Relaxed crystal structures

CdZn2Sb3 (Pbca), relaxed in r2SCAN:
{"group": "Pbca", "cell": {"a": 18.953, "b": 7.923, "c": 8.313}, "sites": [["Cd", "8c", 0.147, 0.1191, 0.8532], ["Zn", "8c", 0.4915, 0.1098, 0.8734], ["Zn", "8c", 0.8209, 0.0988, 0.8813], ["Sb", "8c", 0.0449, 0.0769, 0.1155], ["Sb", "8c", 0.3826, 0.0974, 0.09], ["Sb", "8c", 0.7139, 0.0672, 0.1123]]}

ZnSb (Pnnm), relaxed in r2SCAN:
{"group": "Pnnm", "cell": {"a": 6.936, "b": 6.48, "c": 4.565}, "sites": [["Zn", "4g", 0.1677, 0.9037, 0], ["Sb", "4g", 0.1497, 0.3474, 0]]}

CdZn2Sb3 (Pnnm), relaxed in r2SCAN:
{"group": "Pnnm", "cell": {"a": 7.089, "b": 6.603, "c": 14.049}, "sites": [["Cd", "4g", 0.1833, 0.898, 0], ["Zn", "8h", 0.1672, 0.9036, 0.335], ["Sb", "4g", 0.1566, 0.3606, 0], ["Sb", "8h", 0.1401, 0.3434, 0.3236]]}

CdZn2Sb3 (P21/c), relaxed in r2SCAN:
{"group": "P2_1/n", "cell": {"a": 7.107, "b": 6.575, "c": 14.017, "beta": 89.18}, "sites": [["Cd", "4e", 0.1823, 0.9001, 0.0132], ["Zn", "4e", 0.1658, 0.9083, 0.3467], ["Zn", "4e", 0.1689, 0.9028, 0.6775], ["Sb", "4e", 0.1561, 0.3611, -0.0096], ["Sb", "4e", 0.1385, 0.3435, 0.313], ["Sb", "4e", 0.1389, 0.3423, 0.6653]]}

MgZn2Sb3 (P21/c), relaxed in r2SCAN:
{"group": "P2_1/n", "cell": {"a": 7.216, "b": 6.386, "c": 13.941, "beta": 88.68}, "sites": [["Zn", "4e", 0.1764, 0.9068, 0.0229], ["Mg", "4e", 0.1809, 0.8923, 0.358], ["Zn", "4e", 0.169, 0.9105, 0.6865], ["Sb", "4e", 0.1274, 0.3347, -0.0283], ["Sb", "4e", 0.1256, 0.358, 0.3207], ["Sb", "4e", 0.1654, 0.342, 0.6494]]}

Zn2Sb3As (P21/c), relaxed in r2SCAN:
{"group": "P2_1/c", "cell": {"a": 9.951, "b": 8.237, "c": 8.645, "beta": 102.37}, "sites": [["Zn", "4e", 0.0912, 0.7715, 0.3935], ["Zn", "4e", 0.3807, 0.0955, 0.2319], ["As", "4e", 0.2347, 0.0188, 0.4219], ["Sb", "4e", 0.0559, 0.2575, 0.3928], ["Sb", "4e", 0.2497, 0.511, 0.4459], ["Sb", "4e", 0.3919, 0.4184, 0.2069]]}

Zn2Sb3As (P21/c), relaxed in r2SCAN:
{"group": "P2_1/c", "cell": {"a": 9.829, "b": 8.34, "c": 8.654, "beta": 102.71}, "sites": [["Zn", "4e", 0.0982, 0.7504, 0.3976], ["Zn", "4e", 0.4014, 0.1093, 0.2264], ["Sb", "4e", 0.2506, 0.013, 0.4345], ["Sb", "4e", 0.0503, 0.2583, 0.3893], ["Sb", "4e", 0.2582, 0.4941, 0.441], ["As", "4e", 0.399, 0.4161, 0.2223]]}

CdZn2Sb3 (P21/c), relaxed in r2SCAN:
{"group": "P2_1/c", "cell": {"a": 12.08, "b": 6.453, "c": 8.44, "beta": 87.71}, "sites": [["Cd", "4e", 0.9178, 0.4701, 0.1305], ["Zn", "4e", 0.2928, 0.0955, 0.9827], ["Zn", "4e", 0.3897, 0.9034, 0.7352], ["Sb", "4e", 0.076, 0.1376, 0.0663], ["Sb", "4e", 0.2932, 0.6539, 0.9616], ["Sb", "4e", 0.3942, 0.3465, 0.7554]]}

HgZn2Sb3 (P21/c), relaxed in r2SCAN:
{"group": "P2_1/c", "cell": {"a": 12.045, "b": 6.5, "c": 8.427, "beta": 87.22}, "sites": [["Hg", "4e", 0.9207, 0.451, 0.1449], ["Zn", "4e", 0.2963, 0.0923, 0.9861], ["Zn", "4e", 0.3886, 0.902, 0.7368], ["Sb", "4e", 0.0775, 0.1368, 0.0616], ["Sb", "4e", 0.2903, 0.6533, 0.9646], ["Sb", "4e", 0.3944, 0.3471, 0.7597]]}

HgZn2Sb3 (Pbca), relaxed in r2SCAN:
{"group": "Pbca", "cell": {"a": 19.173, "b": 7.881, "c": 8.287}, "sites": [["Hg", "8c", 0.1449, 0.1281, 0.8441], ["Zn", "8c", 0.4925, 0.1098, 0.8734], ["Zn", "8c", 0.8219, 0.0914, 0.8869], ["Sb", "8c", 0.0442, 0.0764, 0.116], ["Sb", "8c", 0.3832, 0.0999, 0.0899], ["Sb", "8c", 0.7135, 0.0651, 0.1112]]}

HgZn2Sb3 (P21/c), relaxed in r2SCAN:
{"group": "P2_1/n", "cell": {"a": 7.074, "b": 6.627, "c": 14.015, "beta": 90.73}, "sites": [["Zn", "4e", 0.165, 0.9052, -0.0064], ["Hg", "4e", 0.2149, 0.8699, 0.3245], ["Zn", "4e", 0.153, 0.9303, 0.6646], ["Sb", "4e", 0.1415, 0.3451, -0.0094], ["Sb", "4e", 0.1176, 0.3532, 0.3519], ["Sb", "4e", 0.1698, 0.3445, 0.6714]]}
